Relaxed structures from a DFT study of an adlayer of CH3O on Al/Ni-terminated NiAl(110)

They can include metastable forms and reference structures, such as a clean host or a free molecule. Learned potentials proposed many of the starting structures, and made any amorphous part.

A slab (Al32C5H15Ni32O5), relaxed in rev-vdW-DF2 with the first 32 atoms held:
89
Lattice="9.9787 0 0 -3.3262 9.408 0 0 0 25" pbc="T T F"
Ni 0 0 6
Al 2.495 0 6
Ni 4.989 0 6
Al 7.484 0 6
Al -0.832 2.352 6
Ni 1.663 2.352 6
Al 4.158 2.352 6
Ni 6.652 2.352 6
Ni -1.663 4.704 6
Al 0.832 4.704 6
Ni 3.326 4.704 6
Al 5.821 4.704 6
Al -2.495 7.056 6
Ni 0 7.056 6
Al 2.495 7.056 6
Ni 4.989 7.056 6
Al 0.832 1.176 8.037
Ni 3.326 1.176 8.037
Al 5.821 1.176 8.037
Ni 8.316 1.176 8.037
Ni 0 3.528 8.037
Al 2.495 3.528 8.037
Ni 4.989 3.528 8.037
Al 7.484 3.528 8.037
Al -0.832 5.88 8.037
Ni 1.663 5.88 8.037
Al 4.158 5.88 8.037
Ni 6.653 5.88 8.037
Ni -1.663 8.232 8.037
Al 0.832 8.232 8.037
Ni 3.326 8.232 8.037
Al 5.821 8.232 8.037
Al 7.496 0.019 10.003
Al -0.831 2.356 10.023
Al 4.153 2.37 10.023
Ni 6.64 2.38 10.023
Al 0.828 4.702 10.022
Al 5.806 4.712 10.024
Ni 8.309 4.709 9.992
Al 2.481 7.039 10.003
Ni -0.03 7.058 10.023
Al 7.472 7.067 10.024
Al -0.85 9.406 10.024
Ni 4.981 0.006 10.068
Ni 5.001 7.048 10.147
Ni 9.972 0.009 10.152
Ni 1.663 2.352 10.209
Ni 3.316 4.707 10.152
Ni 3.299 1.196 11.847
Ni 3.293 8.257 11.812
Ni 8.285 1.205 11.919
Ni 5.062 3.498 11.93
Ni -0.098 3.597 11.903
Ni 1.625 5.898 11.919
Ni 6.693 5.852 11.885
Ni -1.611 8.173 11.93
Al 5.846 1.175 12.187
Al 7.48 3.53 12.188
Al -0.835 5.883 12.189
Al 0.841 8.208 12.187
Al 4.147 5.918 12.345
Al 5.782 8.229 12.345
Al 0.794 1.248 12.397
Al 2.414 3.539 12.397
O 4.61 0.268 13.447
O 3.752 4.41 13.514
O -2.907 9.105 13.514
O 4.855 7.151 13.675
O 1.607 2.392 13.757
C 4.474 0.363 14.873
C 4.154 4.211 14.882
H 3.196 7.228 14.94
C 4.238 7.587 14.9
H 4.229 8.689 14.94
C -2.586 8.793 14.883
H -0.05 2.469 15.035
C 0.99 2.829 14.987
H 0.971 3.929 15.028
H 5.173 4.603 15.015
H -2.613 7.701 15.015
H 3.602 0.986 15.123
H 4.146 3.137 15.109
H -1.577 9.162 15.111
H 5.383 0.817 15.3
H 1.012 8.763 15.298
H 3.456 4.738 15.552
H 6.661 9.274 15.552
H 1.56 2.433 15.844
H 4.801 7.189 15.76

A slab (Al32C5H15Ni32O5), relaxed in rev-vdW-DF2 with the first 32 atoms held:
89
Lattice="9.9787 0 0 -3.3262 9.408 0 0 0 25" pbc="T T F"
Ni 0 0 6
Al 2.495 0 6
Ni 4.989 0 6
Al 7.484 0 6
Al -0.832 2.352 6
Ni 1.663 2.352 6
Al 4.158 2.352 6
Ni 6.652 2.352 6
Ni -1.663 4.704 6
Al 0.832 4.704 6
Ni 3.326 4.704 6
Al 5.821 4.704 6
Al -2.495 7.056 6
Ni 0 7.056 6
Al 2.495 7.056 6
Ni 4.989 7.056 6
Al 0.832 1.176 8.037
Ni 3.326 1.176 8.037
Al 5.821 1.176 8.037
Ni 8.316 1.176 8.037
Ni 0 3.528 8.037
Al 2.495 3.528 8.037
Ni 4.989 3.528 8.037
Al 7.484 3.528 8.037
Al -0.832 5.88 8.037
Ni 1.663 5.88 8.037
Al 4.158 5.88 8.037
Ni 6.653 5.88 8.037
Ni -1.663 8.232 8.037
Al 0.832 8.232 8.037
Ni 3.326 8.232 8.037
Al 5.821 8.232 8.037
Ni 0.02 0.012 9.994
Al 2.512 0.012 10.015
Al 7.494 0.004 10.006
Al 4.151 2.345 10.014
Al 9.136 2.349 10.01
Ni 1.648 2.359 9.997
Al 0.815 4.712 10.033
Ni 3.289 4.706 10.018
Al 5.811 4.677 10.018
Al -2.47 7.06 10.023
Al 2.495 7.061 10.032
Ni 8.321 4.682 10.127
Ni 5.013 7.043 10.095
Ni 5.002 0.005 10.22
Ni 6.637 2.343 10.179
Ni 0.01 7.076 10.151
Ni 8.383 1.129 11.89
Ni 3.24 1.252 11.906
Ni -0.002 3.478 11.899
Ni 4.905 3.523 11.906
Ni 1.728 5.832 11.928
Ni 6.63 5.869 11.853
Ni -1.666 8.301 11.904
Ni 3.332 8.286 11.863
Al 0.818 1.181 12.205
Al 2.459 3.53 12.192
Al 4.16 5.857 12.187
Al 5.868 8.239 12.185
Al -0.828 5.886 12.278
Al 7.488 3.482 12.358
Al 0.805 8.311 12.411
Al 5.771 1.19 12.472
O 4.642 7.312 13.446
O 7.926 5.003 13.514
O 0.384 6.758 13.52
O 6.784 2.292 13.701
O 4.913 0.029 13.79
C 7.45 5.361 14.824
H 6.421 4.989 14.947
C 0.698 6.425 14.885
H 7.453 6.459 14.921
C 4.437 7.481 14.859
H 3.216 0.121 15.012
C 4.263 0.464 15.003
C 7.321 1.994 15.001
H 8.376 2.311 15.047
H 0.666 5.331 15.002
H 3.535 8.086 15.033
H 4.263 1.564 15.056
H 1.709 6.782 15.122
H 7.272 0.912 15.184
H 4.316 6.494 15.334
H 5.309 7.993 15.298
H 8.103 4.914 15.591
H -0.031 6.902 15.559
H 6.737 2.522 15.772
H 4.797 0.05 15.875

A slab (Al32C5H15Ni32O5), relaxed in rev-vdW-DF2 with the first 32 atoms held:
89
Lattice="9.9787 0 0 -3.3262 9.408 0 0 0 25" pbc="T T F"
Ni 0 0 6
Al 2.495 0 6
Ni 4.989 0 6
Al 7.484 0 6
Al -0.832 2.352 6
Ni 1.663 2.352 6
Al 4.158 2.352 6
Ni 6.652 2.352 6
Ni -1.663 4.704 6
Al 0.832 4.704 6
Ni 3.326 4.704 6
Al 5.821 4.704 6
Al -2.495 7.056 6
Ni 0 7.056 6
Al 2.495 7.056 6
Ni 4.989 7.056 6
Al 0.832 1.176 8.037
Ni 3.326 1.176 8.037
Al 5.821 1.176 8.037
Ni 8.316 1.176 8.037
Ni 0 3.528 8.037
Al 2.495 3.528 8.037
Ni 4.989 3.528 8.037
Al 7.484 3.528 8.037
Al -0.832 5.88 8.037
Ni 1.663 5.88 8.037
Al 4.158 5.88 8.037
Ni 6.653 5.88 8.037
Ni -1.663 8.232 8.037
Al 0.832 8.232 8.037
Ni 3.326 8.232 8.037
Al 5.821 8.232 8.037
Al 7.497 0.018 10.003
Al -0.83 2.355 10.023
Al 4.154 2.369 10.023
Ni 6.641 2.379 10.023
Al 0.829 4.702 10.023
Al 5.807 4.711 10.024
Ni 8.31 4.708 9.992
Al 2.482 7.038 10.003
Ni -0.029 7.058 10.023
Al 7.473 7.067 10.024
Al -0.849 9.406 10.023
Ni 4.982 0.005 10.069
Ni 5.003 7.046 10.148
Ni 9.973 0.008 10.152
Ni 1.663 2.352 10.208
Ni 3.317 4.706 10.152
Ni 3.301 1.194 11.847
Ni 3.296 8.254 11.812
Ni 8.287 1.202 11.92
Ni 5.064 3.495 11.93
Ni -0.096 3.596 11.903
Ni 6.696 5.849 11.885
Ni 1.629 5.898 11.92
Ni -1.608 8.172 11.93
Al 5.848 1.173 12.188
Al 7.482 3.528 12.188
Al -0.832 5.882 12.188
Al 0.843 8.208 12.188
Al 4.15 5.916 12.346
Al 5.784 8.227 12.346
Al 0.796 1.246 12.396
Al 2.416 3.538 12.396
O 4.622 0.26 13.451
O 3.757 4.404 13.512
O -2.901 9.102 13.513
O 4.87 7.14 13.678
O 1.61 2.39 13.755
C 4.503 0.343 14.88
C 4.159 4.194 14.879
C 4.264 7.568 14.91
C -2.569 8.794 14.88
H -0.048 2.471 15.031
C 0.994 2.825 14.986
H 0.982 3.926 15.032
H 5.184 4.573 15.011
H 3.222 7.209 14.957
H -2.583 7.702 15.012
H 4.254 8.67 14.957
H 3.631 0.96 15.146
H 4.138 3.119 15.101
H -1.564 9.174 15.102
H 5.414 0.799 15.3
H 1.05 8.74 15.299
H 3.468 4.726 15.552
H 6.677 9.267 15.553
H 1.561 2.424 15.843
H 4.834 7.165 15.762

A slab (Al32C6H18Ni32O6), relaxed in rev-vdW-DF2 with the first 32 atoms held:
94
Lattice="9.9787 0 0 -3.3262 9.408 0 0 0 25" pbc="T T F"
Ni 0 0 6
Al 2.495 0 6
Ni 4.989 0 6
Al 7.484 0 6
Al -0.832 2.352 6
Ni 1.663 2.352 6
Al 4.158 2.352 6
Ni 6.652 2.352 6
Ni -1.663 4.704 6
Al 0.832 4.704 6
Ni 3.326 4.704 6
Al 5.821 4.704 6
Al -2.495 7.056 6
Ni 0 7.056 6
Al 2.495 7.056 6
Ni 4.989 7.056 6
Al 0.832 1.176 8.037
Ni 3.326 1.176 8.037
Al 5.821 1.176 8.037
Ni 8.316 1.176 8.037
Ni 0 3.528 8.037
Al 2.495 3.528 8.037
Ni 4.989 3.528 8.037
Al 7.484 3.528 8.037
Al -0.832 5.88 8.037
Ni 1.663 5.88 8.037
Al 4.158 5.88 8.037
Ni 6.653 5.88 8.037
Ni -1.663 8.232 8.037
Al 0.832 8.232 8.037
Ni 3.326 8.232 8.037
Al 5.821 8.232 8.037
Al 2.502 0.023 9.993
Al -0.822 2.371 10.015
Al 4.178 2.352 9.994
Ni 6.677 2.354 9.999
Al 0.811 4.704 9.993
Al 5.81 4.688 10.014
Ni 8.289 4.705 9.999
Al 2.486 7.034 9.992
Al 7.467 7.059 10.033
Al 4.172 9.407 10.034
Ni -0.01 0.036 10.123
Ni 4.997 7.023 10.123
Ni -0.029 7.079 10.147
Ni 1.689 9.386 10.146
Ni 1.664 2.376 10.179
Ni 3.325 4.681 10.176
Ni 3.333 1.224 11.835
Ni 1.653 5.834 11.833
Ni 8.313 1.251 11.902
Ni 5.052 3.44 11.9
Ni -0.066 3.622 11.9
Ni 6.652 5.811 11.902
Ni 3.281 8.168 11.851
Ni -1.626 8.297 11.85
Al 5.862 1.16 12.241
Al 7.482 3.531 12.239
Al -0.875 5.901 12.248
Al 5.818 8.234 12.242
Al 0.801 1.267 12.387
Al 4.184 5.793 12.386
Al 0.829 8.231 12.405
Al 2.492 3.529 12.493
O 4.582 7.385 13.486
O -2.93 9.087 13.488
O 4.916 0.132 13.639
O 0.042 6.95 13.65
O 1.617 2.342 13.783
O 3.365 4.719 13.781
C 4.201 7.761 14.82
C -2.558 8.717 14.826
H -2.599 7.621 14.922
H 4.24 8.858 14.911
C 4.667 0.556 14.985
H -0.089 2.512 14.983
C 0.997 2.699 15.033
C 3.973 4.373 15.04
H 5.061 4.546 14.994
C 0.296 6.529 14.996
H 3.173 7.421 15.012
H -1.531 9.057 15.023
H 3.62 0.882 15.097
H 1.335 6.173 15.098
H 5.327 1.405 15.225
H 1.157 3.767 15.238
H 3.796 3.311 15.26
H -0.386 5.703 15.253
H 4.887 7.296 15.546
H -3.248 9.188 15.545
H 0.123 7.363 15.695
H 1.549 9.142 15.688
H 1.439 2.103 15.849
H 3.533 4.987 15.844

A slab (Al32C6H18Ni32O6), relaxed in rev-vdW-DF2 with the first 32 atoms held:
94
Lattice="9.9787 0 0 -3.3262 9.408 0 0 0 25" pbc="T T F"
Ni 0 0 6
Al 2.495 0 6
Ni 4.989 0 6
Al 7.484 0 6
Al -0.832 2.352 6
Ni 1.663 2.352 6
Al 4.158 2.352 6
Ni 6.652 2.352 6
Ni -1.663 4.704 6
Al 0.832 4.704 6
Ni 3.326 4.704 6
Al 5.821 4.704 6
Al -2.495 7.056 6
Ni 0 7.056 6
Al 2.495 7.056 6
Ni 4.989 7.056 6
Al 0.832 1.176 8.037
Ni 3.326 1.176 8.037
Al 5.821 1.176 8.037
Ni 8.316 1.176 8.037
Ni 0 3.528 8.037
Al 2.495 3.528 8.037
Ni 4.989 3.528 8.037
Al 7.484 3.528 8.037
Al -0.832 5.88 8.037
Ni 1.663 5.88 8.037
Al 4.158 5.88 8.037
Ni 6.653 5.88 8.037
Ni -1.663 8.232 8.037
Al 0.832 8.232 8.037
Ni 3.326 8.232 8.037
Al 5.821 8.232 8.037
Al 2.502 0.023 9.993
Al -0.821 2.371 10.015
Al 4.178 2.352 9.995
Ni 6.677 2.354 9.999
Al 0.811 4.704 9.993
Al 5.811 4.688 10.014
Ni 8.29 4.705 9.999
Al 2.486 7.034 9.991
Al 7.467 7.059 10.033
Al 4.172 9.407 10.034
Ni -0.011 0.036 10.123
Ni 4.996 7.023 10.123
Ni -0.03 7.079 10.148
Ni 1.689 9.385 10.146
Ni 1.664 2.376 10.181
Ni 3.325 4.68 10.175
Ni 3.333 1.223 11.836
Ni 1.653 5.834 11.833
Ni 8.313 1.252 11.901
Ni 5.053 3.441 11.899
Ni -0.065 3.623 11.9
Ni 6.652 5.812 11.902
Ni 3.279 8.167 11.852
Ni -1.628 8.296 11.85
Al 5.863 1.161 12.239
Al 7.482 3.532 12.239
Al -0.874 5.901 12.25
Al 5.816 8.235 12.243
Al 0.8 1.267 12.387
Al 4.184 5.792 12.385
Al 0.828 8.229 12.404
Al 2.491 3.529 12.493
O 4.581 7.384 13.486
O -2.933 9.087 13.489
O 4.907 0.139 13.635
O 0.034 6.957 13.653
O 1.615 2.343 13.783
O 3.364 4.718 13.781
C 4.195 7.758 14.819
C -2.566 8.719 14.829
H -2.607 7.623 14.926
H 4.232 8.855 14.911
C 4.665 0.561 14.983
H -0.09 2.503 14.985
C 0.994 2.701 15.032
C 3.97 4.37 15.039
H 5.06 4.535 14.992
C 0.29 6.539 14.999
H 3.168 7.415 15.008
H -1.539 9.059 15.029
H 3.612 0.864 15.107
H 1.322 6.162 15.094
H 5.309 1.426 15.212
H 1.144 3.771 15.231
H 3.785 3.311 15.263
H -0.407 5.729 15.267
H 4.88 7.294 15.546
H 6.72 9.19 15.545
H 0.14 7.38 15.694
H 1.574 9.155 15.686
H 3.536 4.99 15.842
H 1.443 2.114 15.851

A slab (Al32C6H18Ni32O6), relaxed in rev-vdW-DF2 with the first 32 atoms held:
94
Lattice="9.9787 0 0 -3.3262 9.408 0 0 0 25" pbc="T T F"
Ni 0 0 6
Al 2.495 0 6
Ni 4.989 0 6
Al 7.484 0 6
Al -0.832 2.352 6
Ni 1.663 2.352 6
Al 4.158 2.352 6
Ni 6.652 2.352 6
Ni -1.663 4.704 6
Al 0.832 4.704 6
Ni 3.326 4.704 6
Al 5.821 4.704 6
Al -2.495 7.056 6
Ni 0 7.056 6
Al 2.495 7.056 6
Ni 4.989 7.056 6
Al 0.832 1.176 8.037
Ni 3.326 1.176 8.037
Al 5.821 1.176 8.037
Ni 8.316 1.176 8.037
Ni 0 3.528 8.037
Al 2.495 3.528 8.037
Ni 4.989 3.528 8.037
Al 7.484 3.528 8.037
Al -0.832 5.88 8.037
Ni 1.663 5.88 8.037
Al 4.158 5.88 8.037
Ni 6.653 5.88 8.037
Ni -1.663 8.232 8.037
Al 0.832 8.232 8.037
Ni 3.326 8.232 8.037
Al 5.821 8.232 8.037
Al 7.497 0.016 9.998
Al -0.832 2.358 10.02
Al 4.157 2.371 10.017
Ni 6.644 2.38 10.022
Ni -1.662 4.72 10.024
Al 0.832 4.705 10.015
Al 5.808 4.707 10.018
Al 2.477 7.039 9.997
Al 7.47 7.067 10.023
Al -0.844 9.403 10.021
Ni -0.002 0.011 10.132
Ni 4.988 0.002 10.065
Ni 3.317 4.708 10.138
Ni -0.049 7.043 10.066
Ni 5.007 7.04 10.146
Ni 1.665 2.349 10.19
Ni 3.314 1.2 11.832
Ni 3.299 8.242 11.803
Ni 8.299 1.192 11.912
Ni 5.068 3.491 11.925
Ni -0.091 3.635 11.888
Ni 6.728 5.823 11.87
Ni 1.615 5.891 11.916
Ni -1.574 8.139 11.916
Al 5.862 1.168 12.181
Al 7.487 3.499 12.18
Al 0.864 8.214 12.186
Al 4.143 5.913 12.318
Al 5.787 8.231 12.308
Al 0.794 1.24 12.353
Al 2.408 3.542 12.375
Al -0.816 5.866 12.659
O 4.653 0.271 13.447
O -2.813 9.038 13.425
O 3.782 4.382 13.477
O 4.965 7.081 13.636
O 1.627 2.352 13.71
O -1.048 5.899 14.424
C 4.192 4.159 14.843
C -2.507 8.772 14.814
C 4.617 0.36 14.881
C 4.413 7.481 14.906
H -0.042 2.566 14.961
C 1.043 2.757 14.969
H 5.226 4.513 14.968
H 3.378 7.111 14.994
H -2.508 7.685 14.971
H 4.394 8.582 14.973
H -1.507 9.169 15.034
H 4.144 3.084 15.059
H 1.2 3.833 15.12
H 0.906 6.22 15.106
H 3.693 0.866 15.2
H 5.488 0.936 15.235
H 1.323 8.758 15.316
H 3.517 4.704 15.522
C -0.147 6.157 15.46
H -3.254 9.272 15.451
H 5.027 7.069 15.721
H 1.517 2.196 15.791
H -0.378 7.116 15.97
H -0.198 5.364 16.231

A slab (Al32C6H18Ni32O6), relaxed in rev-vdW-DF2 with the first 32 atoms held:
94
Lattice="9.9787 0 0 -3.3262 9.408 0 0 0 25" pbc="T T F"
Ni 0 0 6
Al 2.495 0 6
Ni 4.989 0 6
Al 7.484 0 6
Al -0.832 2.352 6
Ni 1.663 2.352 6
Al 4.158 2.352 6
Ni 6.652 2.352 6
Ni -1.663 4.704 6
Al 0.832 4.704 6
Ni 3.326 4.704 6
Al 5.821 4.704 6
Al -2.495 7.056 6
Ni 0 7.056 6
Al 2.495 7.056 6
Ni 4.989 7.056 6
Al 0.832 1.176 8.037
Ni 3.326 1.176 8.037
Al 5.821 1.176 8.037
Ni 8.316 1.176 8.037
Ni 0 3.528 8.037
Al 2.495 3.528 8.037
Ni 4.989 3.528 8.037
Al 7.484 3.528 8.037
Al -0.832 5.88 8.037
Ni 1.663 5.88 8.037
Al 4.158 5.88 8.037
Ni 6.653 5.88 8.037
Ni -1.663 8.232 8.037
Al 0.832 8.232 8.037
Ni 3.326 8.232 8.037
Al 5.821 8.232 8.037
Al 2.494 0.016 9.999
Ni 4.989 0.018 9.989
Al -0.824 2.335 10.034
Al 4.156 2.359 10.021
Ni 6.662 2.357 10.018
Al 0.838 4.698 10.033
Al 5.82 4.708 10.016
Al 7.476 7.037 9.997
Al 2.512 7.068 10.005
Al 4.154 9.398 10.003
Ni 9.956 0.004 10.148
Ni 1.667 2.355 10.137
Ni 8.327 4.649 10.068
Ni 0.009 7.059 10.068
Ni 3.328 4.708 10.198
Ni 5.001 7.054 10.172
Ni 1.728 5.91 11.849
Ni -1.655 8.208 11.812
Ni 3.341 1.153 11.906
Ni 8.224 1.179 11.875
Ni 5.121 3.477 11.884
Ni -0.113 3.575 11.918
Ni 6.702 5.833 11.902
Ni 3.274 8.287 11.89
Al 5.788 1.153 12.169
Al -0.845 5.899 12.174
Al 0.822 8.268 12.195
Al 0.84 1.151 12.325
Al 2.586 3.515 12.35
Al 4.196 5.849 12.425
Al 5.822 8.247 12.396
Al 7.479 3.525 12.639
O 1.169 2.735 13.431
O 0.35 6.789 13.44
O 3.429 4.61 13.711
O 4.849 7.173 13.665
O -3.214 9.381 13.67
O 7.584 3.502 14.42
C 0.881 2.951 14.832
C 4.044 4.174 14.947
C 0.429 6.692 14.873
C -2.609 8.975 14.914
H -1.562 9.315 14.945
H 6.26 1.967 14.966
H -0.174 2.72 15.018
H 4.031 3.074 14.998
H 5.091 4.511 14.98
C 4.371 7.545 14.971
H -2.624 7.876 14.991
H 1.064 4.006 15.069
H 3.348 7.166 15.11
H 4.356 8.641 15.059
H -0.414 6.089 15.246
H 1.378 6.214 15.16
C 7.157 2.517 15.321
H 0.386 7.702 15.312
H 1.543 2.315 15.439
H 7.941 1.75 15.502
H 5.031 7.114 15.741
H 0.158 0.006 15.756
H 3.485 4.591 15.8
H 6.908 2.978 16.297

A slab (Al32C7H21Ni32O7), relaxed in rev-vdW-DF2 with the first 32 atoms held:
99
Lattice="9.9787 0 0 -3.3262 9.408 0 0 0 25" pbc="T T F"
Ni 0 0 6
Al 2.495 0 6
Ni 4.989 0 6
Al 7.484 0 6
Al -0.832 2.352 6
Ni 1.663 2.352 6
Al 4.158 2.352 6
Ni 6.652 2.352 6
Ni -1.663 4.704 6
Al 0.832 4.704 6
Ni 3.326 4.704 6
Al 5.821 4.704 6
Al -2.495 7.056 6
Ni 0 7.056 6
Al 2.495 7.056 6
Ni 4.989 7.056 6
Al 0.832 1.176 8.037
Ni 3.326 1.176 8.037
Al 5.821 1.176 8.037
Ni 8.316 1.176 8.037
Ni 0 3.528 8.037
Al 2.495 3.528 8.037
Ni 4.989 3.528 8.037
Al 7.484 3.528 8.037
Al -0.832 5.88 8.037
Ni 1.663 5.88 8.037
Al 4.158 5.88 8.037
Ni 6.653 5.88 8.037
Ni -1.663 8.232 8.037
Al 0.832 8.232 8.037
Ni 3.326 8.232 8.037
Al 5.821 8.232 8.037
Al 2.488 0.021 10.014
Ni 6.666 2.342 9.984
Al -0.823 2.351 10.02
Al 4.171 2.361 9.999
Al 0.84 4.722 9.969
Al 5.817 4.689 10.001
Al 2.481 7.044 9.968
Al 7.463 7.055 10.017
Al 4.16 9.399 10.021
Ni 4.981 0.004 10.097
Ni 9.956 0.015 10.127
Ni 8.31 4.711 10.094
Ni 1.683 2.363 10.174
Ni 3.34 4.695 10.163
Ni 4.988 7.031 10.178
Ni -0.041 7.085 10.172
Ni 0.019 3.646 11.827
Ni 1.687 5.869 11.845
Ni -1.668 8.241 11.847
Ni 3.221 8.172 11.831
Ni 3.339 1.238 11.857
Ni 8.288 1.191 11.915
Ni 5.04 3.488 11.89
Ni 6.595 5.849 11.861
Al 5.869 1.18 12.201
Al 7.496 3.474 12.191
Al 0.79 1.259 12.339
Al 5.736 8.246 12.344
Al -0.818 5.901 12.383
Al 0.811 8.206 12.393
Al 2.488 3.536 12.475
Al 4.149 5.894 12.484
O 4.653 0.331 13.514
O 7.855 4.915 13.497
O -2.854 9.085 13.459
O -0.086 7.094 13.749
O 1.549 2.359 13.757
O 3.351 4.691 13.789
O 4.955 7.174 13.766
C -2.521 8.868 14.835
C 4.598 0.691 14.9
H -0.197 2.379 14.906
C 0.84 2.754 14.943
H 6.527 4.226 14.922
C 7.44 4.837 14.866
H 4.362 8.828 14.899
H 5.14 1.64 15.042
H 0.807 3.852 15.011
C 4.38 7.726 14.961
H -2.531 7.791 15.047
H -1.515 9.263 15.031
H 1.469 6.632 15.064
C 0.373 6.756 15.063
H 3.343 7.374 15.079
H 3.553 0.83 15.217
C 3.649 4.468 15.17
H 7.226 5.841 15.261
H 3.737 3.389 15.369
H 4.594 4.96 15.437
H -0.082 5.813 15.395
H 8.227 4.358 15.473
H 1.749 9.32 15.515
H -3.253 9.381 15.48
H 1.347 2.35 15.836
H 2.846 4.881 15.805
H 4.968 7.416 15.841
H 0.096 7.549 15.777

A slab (Al32C7H21Ni32O7), relaxed in rev-vdW-DF2 with the first 32 atoms held:
99
Lattice="9.9787 0 0 -3.3262 9.408 0 0 0 25" pbc="T T F"
Ni 0 0 6
Al 2.495 0 6
Ni 4.989 0 6
Al 7.484 0 6
Al -0.832 2.352 6
Ni 1.663 2.352 6
Al 4.158 2.352 6
Ni 6.652 2.352 6
Ni -1.663 4.704 6
Al 0.832 4.704 6
Ni 3.326 4.704 6
Al 5.821 4.704 6
Al -2.495 7.056 6
Ni 0 7.056 6
Al 2.495 7.056 6
Ni 4.989 7.056 6
Al 0.832 1.176 8.037
Ni 3.326 1.176 8.037
Al 5.821 1.176 8.037
Ni 8.316 1.176 8.037
Ni 0 3.528 8.037
Al 2.495 3.528 8.037
Ni 4.989 3.528 8.037
Al 7.484 3.528 8.037
Al -0.832 5.88 8.037
Ni 1.663 5.88 8.037
Al 4.158 5.88 8.037
Ni 6.653 5.88 8.037
Ni -1.663 8.232 8.037
Al 0.832 8.232 8.037
Ni 3.326 8.232 8.037
Al 5.821 8.232 8.037
Al 2.481 0.006 9.962
Al 7.48 0.006 10.017
Al 4.166 2.349 10.009
Al 9.134 2.351 10.019
Al 0.826 4.712 10.009
Al 5.824 4.705 10.04
Al 2.502 7.046 9.966
Al -2.493 7.057 10.027
Ni 9.951 0.006 10.109
Ni 1.66 2.361 10.143
Ni 6.646 2.37 10.076
Ni 3.358 4.677 10.088
Ni 8.284 4.705 10.078
Ni 5.027 7.035 10.105
Ni 1.673 9.386 10.116
Ni 0.009 7.083 10.162
Ni 3.321 1.116 11.788
Ni 1.766 5.867 11.845
Ni 3.324 8.148 11.839
Ni -1.592 8.269 11.836
Ni 8.287 1.209 11.934
Ni 5.15 3.394 11.912
Ni -0.093 3.588 11.883
Ni 6.802 5.785 11.925
Al -0.754 5.894 12.244
Al 5.861 1.074 12.255
Al 0.787 1.249 12.29
Al 2.47 3.513 12.268
Al 4.172 5.85 12.255
Al 5.783 8.272 12.26
Al 0.892 8.169 12.455
Al 7.556 3.485 12.693
O 3.922 4.2 13.387
O 5.49 6.708 13.415
O -2.761 9.07 13.414
O 1.704 2.34 13.61
O 4.85 0.137 13.672
O -0.028 6.95 13.703
O 7.486 3.829 14.458
C 4.242 3.752 14.726
C -2.231 8.885 14.742
H 4.067 2.667 14.777
H -1.245 9.37 14.797
C 1.204 2.693 14.915
H 5.298 3.967 14.924
C 5.401 6.717 14.861
H -2.115 7.814 14.944
H 0.175 2.327 15.026
H 1.197 3.786 15.03
C 0.279 6.434 15.006
C 5.225 0.02 15.052
H 1.349 6.169 15.07
H 7.944 1.942 15.247
H -0.333 5.537 15.193
H 4.417 6.332 15.165
H 5.49 7.749 15.225
H 2.578 8.568 15.193
H 6.199 6.085 15.276
H 5.744 0.934 15.373
H 3.588 4.266 15.45
H -2.915 9.342 15.476
C 7.657 2.972 15.551
H 1.843 2.246 15.693
H 1.001 9.287 15.674
H 0.05 7.19 15.774
H 6.725 2.888 16.152
H 8.44 3.355 16.236

A slab (Al32C7H21Ni32O7), relaxed in rev-vdW-DF2 with the first 32 atoms held:
99
Lattice="9.9787 0 0 -3.3262 9.408 0 0 0 25" pbc="T T F"
Ni 0 0 6
Al 2.495 0 6
Ni 4.989 0 6
Al 7.484 0 6
Al -0.832 2.352 6
Ni 1.663 2.352 6
Al 4.158 2.352 6
Ni 6.652 2.352 6
Ni -1.663 4.704 6
Al 0.832 4.704 6
Ni 3.326 4.704 6
Al 5.821 4.704 6
Al -2.495 7.056 6
Ni 0 7.056 6
Al 2.495 7.056 6
Ni 4.989 7.056 6
Al 0.832 1.176 8.037
Ni 3.326 1.176 8.037
Al 5.821 1.176 8.037
Ni 8.316 1.176 8.037
Ni 0 3.528 8.037
Al 2.495 3.528 8.037
Ni 4.989 3.528 8.037
Al 7.484 3.528 8.037
Al -0.832 5.88 8.037
Ni 1.663 5.88 8.037
Al 4.158 5.88 8.037
Ni 6.653 5.88 8.037
Ni -1.663 8.232 8.037
Al 0.832 8.232 8.037
Ni 3.326 8.232 8.037
Al 5.821 8.232 8.037
Al 7.492 0.018 10.02
Al 9.144 2.349 9.996
Al 4.17 2.366 10.007
Al 0.816 4.699 10.011
Al 5.798 4.72 10.038
Al 2.489 7.051 10.019
Al 7.464 7.054 10.029
Al -0.832 9.405 9.966
Ni -0.003 0.008 10.112
Ni 1.671 2.348 10.147
Ni 6.66 2.397 10.062
Ni 3.315 4.691 10.148
Ni 8.269 4.691 10.058
Ni -0.001 7.052 10.131
Ni 1.697 9.393 10.081
Ni 4.992 7.059 10.166
Ni 3.357 1.118 11.798
Ni 8.343 1.233 11.919
Ni 5.132 3.43 11.931
Ni -0.095 3.529 11.877
Ni 1.719 5.802 11.898
Ni 6.771 5.77 11.94
Ni 3.377 8.207 11.89
Ni -1.595 8.255 11.851
Al 5.882 1.157 12.158
Al -0.808 5.848 12.155
Al 0.827 1.225 12.323
Al 2.491 3.473 12.31
Al 4.177 5.841 12.267
Al 0.839 8.218 12.271
Al 5.823 8.258 12.274
Al 7.565 3.481 12.721
O 3.893 4.229 13.449
O 2.13 9.095 13.444
O 0.39 6.694 13.471
O 5.451 6.722 13.462
O -2.752 9.042 13.456
O 1.721 2.311 13.657
O 7.51 3.804 14.494
C -2.149 8.766 14.733
H 4.141 2.658 14.783
C 4.279 3.75 14.76
C 2.485 9.032 14.834
H -1.151 9.232 14.758
H 5.335 3.987 14.928
C 0.474 6.322 14.86
C 5.403 6.716 14.907
H -2.045 7.681 14.862
H 6.765 0.153 14.98
C 1.257 2.6 14.986
H 0.235 2.219 15.113
H -0.234 5.499 15.052
H 1.497 5.988 15.095
H 2.602 7.985 15.144
H 8.087 1.927 15.215
H 1.246 3.686 15.157
H 4.434 6.316 15.238
H 6.215 6.087 15.298
H 5.495 7.745 15.28
H 5.025 0.107 15.439
C 7.656 2.896 15.547
H 3.639 4.219 15.527
H 0.218 7.183 15.496
H -2.775 9.184 15.54
H 1.923 2.125 15.725
H 6.683 2.664 16.034
H 8.32 3.309 16.333
